Relaxed crystal structures

Bi2CdTiO6 (R3), relaxed in r2SCAN:
{"group": "R3", "cell": {"a": 5.771, "c": 14.397}, "sites": [["Bi", "3a", 0, 0, 0], ["Bi", "3a", 0, 0, 0.4967], ["Cd", "3a", 0, 0, 0.723], ["Ti", "3a", 0, 0, 0.2149], ["O", "9b", 0.0059, 0.5798, 0.9387], ["O", "9b", 0.0886, 0.3897, 0.7787]]}

Mg2TiSiO6 (R3), relaxed in r2SCAN:
{"group": "R3", "cell": {"a": 4.915, "c": 13.568}, "sites": [["Mg", "3a", 0, 0, 0.357], ["Mg", "3a", 0, 0, 0.6409], ["Ti", "3a", 0, 0, 0.1497], ["Si", "3a", 0, 0, 0.8497], ["O", "9b", 0.3386, 0.0477, 0.2474], ["O", "9b", 0.7066, 0.9935, 0.7613]]}

Ca2HfTiO6 (R3), relaxed in r2SCAN:
{"group": "R3", "cell": {"a": 5.414, "c": 15.106}, "sites": [["Ca", "3a", 0, 0, 0.363], ["Ca", "3a", 0, 0, 0.6388], ["Ti", "3a", 0, 0, 0.1517], ["Hf", "3a", 0, 0, 0.8515], ["O", "9b", 0.305, 0.032, 0.2432], ["O", "9b", 0.6691, 0.9407, 0.7587]]}

Ca2TiSnO6 (R3), relaxed in r2SCAN:
{"group": "R3", "cell": {"a": 5.408, "c": 15.102}, "sites": [["Ca", "3a", 0, 0, 0.363], ["Ca", "3a", 0, 0, 0.6373], ["Ti", "3a", 0, 0, 0.1523], ["Sn", "3a", 0, 0, 0.8485], ["O", "9b", 0.3047, 0.0331, 0.2425], ["O", "9b", 0.6713, 0.9442, 0.759]]}

Ca2ZrTiO6 (R3), relaxed in r2SCAN:
{"group": "R3", "cell": {"a": 5.435, "c": 15.08}, "sites": [["Ca", "3a", 0, 0, 0.363], ["Ca", "3a", 0, 0, 0.6394], ["Ti", "3a", 0, 0, 0.1505], ["Zr", "3a", 0, 0, 0.8529], ["O", "9b", 0.3024, 0.0283, 0.2428], ["O", "9b", 0.6675, 0.9397, 0.758]]}

Mg2ZrTiO6 (R3), relaxed in r2SCAN:
{"group": "R3", "cell": {"a": 5.199, "c": 13.941}, "sites": [["Mg", "3a", 0, 0, 0.357], ["Mg", "3a", 0, 0, 0.6482], ["Ti", "3a", 0, 0, 0.1471], ["Zr", "3a", 0, 0, 0.8634], ["O", "9b", 0.291, -0.0068, 0.2502], ["O", "9b", 0.6758, 0.9707, 0.7545]]}
